Relaxed surfaces of As9Si13 (P2/m)

Miller indices refer to the conventional cell with roughly a = 11.3 Å, b = 3.7 Å, c = 27.7 Å, beta = 102.8°. A slab's termination, or an adsorbate's site, needn't be the most stable one. Unless it was free, the lattice is the bulk crystal's, which may come from another functional.

A (101) slab (36 As and 52 Si atoms), relaxed in r2SCAN:
88
Lattice="3.7172 0 0 0 32.1642 0 0 0 32.385" pbc="T T F"
As 1.859 11.312 7.177
Si 0 9.85 7.522
As 0 2.31 9.292
As 1.859 5.496 9.26
As 0 15.278 9.275
As 0 21.705 9.342
As 1.859 24.919 9.319
As 0 28.11 9.329
As 1.859 31.293 9.319
As 1.859 18.511 9.353
Si 1.859 11.906 9.508
Si 0 8.818 9.667
Si 0 13.091 10.249
Si 1.859 3.375 10.342
Si 0 6.568 10.3
Si 1.859 16.336 10.346
Si 0 0.19 10.374
Si 0 19.574 10.42
Si 1.859 22.787 10.382
Si 0 25.977 10.383
Si 1.859 29.168 10.389
Si 1.859 9.839 10.588
Si 0 12.943 12.62
Si 0 0.202 12.701
Si 1.859 3.391 12.668
Si 0 6.595 12.658
Si 1.859 16.291 12.684
Si 1.859 22.816 12.703
Si 0 25.99 12.712
Si 1.859 29.177 12.716
Si 0 19.618 12.757
Si 1.859 9.798 12.893
Si 1.859 14.077 13.432
Si 0 17.399 13.531
As 0 4.456 13.717
As 1.859 1.27 13.751
As 1.859 7.593 13.788
As 1.859 20.704 13.79
As 0 23.863 13.773
As 1.859 27.046 13.774
As 0 30.239 13.773
As 0 10.906 13.896
As 1.859 13.66 15.772
Si 0 17.208 15.877
Si 0 14.957 16.508
As 1.859 18.504 16.613
As 0 21.258 18.489
As 0 1.925 18.612
As 1.859 5.118 18.611
As 0 8.301 18.612
As 1.859 11.461 18.596
As 1.859 24.571 18.597
As 1.859 30.894 18.634
As 0 27.708 18.668
Si 0 14.766 18.854
Si 1.859 18.087 18.953
Si 1.859 22.366 19.492
Si 0 12.546 19.629
Si 1.859 2.987 19.669
Si 0 6.174 19.673
Si 1.859 9.348 19.682
Si 1.859 15.873 19.701
Si 0 25.57 19.727
Si 1.859 28.774 19.717
Si 0 31.962 19.684
Si 0 19.221 19.765
Si 1.859 22.325 21.797
Si 1.859 2.996 21.996
Si 0 6.188 22.002
Si 1.859 9.377 22.003
Si 0 12.59 21.965
Si 1.859 15.829 22.039
Si 1.859 28.789 22.043
Si 0 31.974 22.011
Si 0 19.074 22.136
Si 0 25.596 22.085
Si 0 23.346 22.718
Si 1.859 20.258 22.877
As 0 10.46 23.043
As 1.859 13.653 23.032
As 1.859 0.872 23.066
As 0 4.054 23.056
As 1.859 7.245 23.066
As 0 16.886 23.11
As 1.859 26.668 23.125
As 0 29.854 23.093
Si 0 22.314 24.863
As 1.859 20.853 25.208

A (101) slab (36 As and 52 Si atoms), relaxed in r2SCAN:
88
Lattice="3.7172 0 0 0 32.1642 0 0 0 32.385" pbc="T T F"
As 1.859 11.311 7.165
Si 0 9.85 7.501
As 0 2.294 9.211
As 1.859 5.485 9.198
As 1.859 24.882 9.246
As 0 28.079 9.24
As 1.859 31.269 9.228
As 0 15.251 9.272
As 1.859 18.475 9.33
As 0 21.665 9.293
Si 1.859 11.89 9.501
Si 0 8.804 9.639
Si 0 6.549 10.249
Si 0 0.168 10.284
Si 1.859 3.356 10.267
Si 0 13.068 10.251
Si 1.859 16.309 10.342
Si 1.859 22.756 10.325
Si 0 25.948 10.304
Si 1.859 29.142 10.297
Si 0 19.544 10.392
Si 1.859 9.82 10.568
Si 0 0.177 12.612
Si 1.859 3.364 12.594
Si 0 6.567 12.608
Si 0 12.92 12.623
Si 1.859 22.796 12.647
Si 0 25.969 12.633
Si 1.859 29.155 12.625
Si 1.859 16.27 12.681
Si 0 19.598 12.728
Si 1.859 9.772 12.872
Si 1.859 14.057 13.436
Si 0 17.384 13.523
As 1.859 1.24 13.668
As 0 4.423 13.653
As 1.859 7.559 13.746
As 0 23.851 13.71
As 1.859 27.029 13.691
As 0 30.216 13.683
As 1.859 20.693 13.753
As 0 10.874 13.886
As 1.859 13.651 15.781
Si 0 17.208 15.873
Si 0 14.956 16.512
As 1.859 18.513 16.604
As 0 21.29 18.499
As 1.859 11.472 18.632
As 1.859 24.605 18.639
As 0 1.948 18.702
As 1.859 5.135 18.694
As 0 8.314 18.675
As 0 27.741 18.732
As 1.859 30.924 18.717
Si 0 14.78 18.862
Si 1.859 18.107 18.949
Si 1.859 22.392 19.513
Si 1.859 9.368 19.738
Si 0 12.566 19.657
Si 1.859 15.894 19.704
Si 1.859 3.009 19.76
Si 0 6.195 19.752
Si 0 19.244 19.762
Si 0 25.597 19.777
Si 1.859 28.8 19.791
Si 0 31.987 19.773
Si 1.859 22.345 21.817
Si 0 12.62 21.993
Si 1.859 15.855 22.043
Si 1.859 3.022 22.088
Si 0 6.217 22.081
Si 1.859 9.408 22.06
Si 0 19.096 22.134
Si 0 25.615 22.136
Si 1.859 28.808 22.118
Si 0 31.997 22.101
Si 0 23.36 22.746
Si 1.859 20.274 22.884
As 0 4.085 23.145
As 1.859 7.282 23.139
As 0 10.499 23.092
As 1.859 13.689 23.055
As 0 16.913 23.113
As 1.859 0.895 23.157
As 1.859 26.679 23.187
As 0 29.871 23.174
Si 0 22.314 24.884
As 1.859 20.853 25.22

A (100) slab (18 As and 26 Si atoms), relaxed in r2SCAN:
44
Lattice="3.7172 0 0 0 27.8339 0 0 0 27.4398" pbc="T T F"
As 0 16.313 7.497
As 1.859 19.733 8.133
Si 1.859 17.398 8.555
Si 0 14.374 8.955
As 0 22.727 9.198
Si 0 20.363 9.514
As 1.859 25.765 10.205
Si 1.859 14.404 10.306
Si 1.859 23.411 10.53
Si 1.859 16.688 10.745
As 0 0.927 11.262
Si 0 26.408 11.558
Si 0 19.687 11.772
Si 0 17.358 11.923
As 1.859 13.02 12.237
As 1.859 3.905 12.319
Si 1.859 1.557 12.617
Si 1.859 22.706 12.743
As 1.859 20.372 13.092
As 0 6.874 13.346
Si 0 13.94 13.445
Si 0 4.533 13.672
Si 0 25.671 13.767
Si 0 16.264 13.995
As 0 23.331 14.093
As 1.859 9.832 14.348
Si 1.859 7.498 14.697
Si 1.859 0.813 14.822
As 1.859 26.299 15.12
As 1.859 17.184 15.202
Si 0 12.846 15.516
Si 0 10.517 15.667
Si 0 3.796 15.882
As 0 1.443 16.177
Si 1.859 13.516 16.695
Si 1.859 6.793 16.91
Si 1.859 15.801 17.134
As 1.859 4.439 17.235
Si 0 9.841 17.925
As 0 7.478 18.241
Si 0 15.83 18.485
Si 1.859 12.806 18.885
As 1.859 10.471 19.307
As 0 13.892 19.943

A (201) slab (36 As and 52 Si atoms), relaxed in r2SCAN with the first 44 atoms held:
88
Lattice="3.7172 0 0 0 59.0818 0 0 0 27.8326" pbc="T T F"
Si 0 17.609 11.501
Si 1.859 23.094 11.492
Si 0 39.157 11.549
Si 1.859 44.744 11.76
Si 0 26.225 11.97
Si 1.859 42.432 12.139
As 0 48 12.149
As 1.859 20.845 12.259
Si 1.859 29.365 12.463
As 0 23.967 12.706
As 1.859 51.129 12.747
Si 0 45.696 12.779
Si 0 32.509 12.958
As 1.859 13.539 13.102
As 1.859 27.101 13.183
As 0 54.26 13.211
Si 1.859 35.652 13.431
Si 1.859 48.836 13.394
As 0 30.242 13.677
As 1.859 57.431 13.662
Si 0 17.036 13.788
Si 0 38.821 13.863
Si 0 14.704 14.044
Si 0 52.001 13.969
As 0 1.497 14.156
As 1.859 33.391 14.17
Si 1.859 41.985 14.438
Si 1.859 55.169 14.402
As 1.859 4.638 14.649
As 0 36.562 14.622
As 1.859 18.201 14.73
Si 0 58.313 14.875
As 0 7.773 15.127
As 1.859 39.692 15.086
Si 0 45.125 15.053
Si 1.859 2.374 15.37
As 1.859 10.895 15.574
As 0 42.821 15.684
Si 1.859 48.389 15.694
Si 0 5.515 15.863
Si 1.859 46.077 16.072
Si 1.859 8.645 16.341
Si 0 14.131 16.332
Si 0 51.665 16.284
As 1.859 19.207 7.513
As 0 15.609 7.563
As 0 22.421 7.991
Si 1.859 16.943 8.306
As 1.859 25.632 8.449
Si 0 20.137 8.734
As 0 28.805 8.946
Si 1.859 23.356 9.181
As 1.859 31.962 9.441
Si 0 14.09 9.497
Si 0 26.531 9.66
As 0 35.108 9.918
Si 1.859 29.694 10.158
As 1.859 38.245 10.361
Si 1.859 16.673 10.572
Si 0 32.847 10.653
Si 1.859 14.364 10.835
Si 0 19.915 11.073
Si 1.859 35.994 11.127
Si 0 41.434 11.284
Si 0 49.341 16.712
Si 1.859 54.838 16.702
Si 0 11.825 16.76
Si 1.859 17.376 16.998
Si 0 57.979 17.18
Si 1.859 15.066 17.261
As 1.859 52.571 17.474
Si 1.859 2.049 17.675
As 0 55.719 17.911
Si 0 5.211 18.173
Si 0 17.651 18.335
As 1.859 45.617 18.444
As 1.859 58.862 18.391
Si 1.859 8.384 18.652
As 0 2.936 18.887
Si 0 46.931 19.022
Si 0 11.603 19.099
Si 0 49.259 19.117
As 1.859 6.108 19.384
Si 1.859 14.798 19.527
As 0 9.318 19.841
As 1.859 50.343 19.99
As 1.859 12.533 20.32
As 0 16.131 20.27
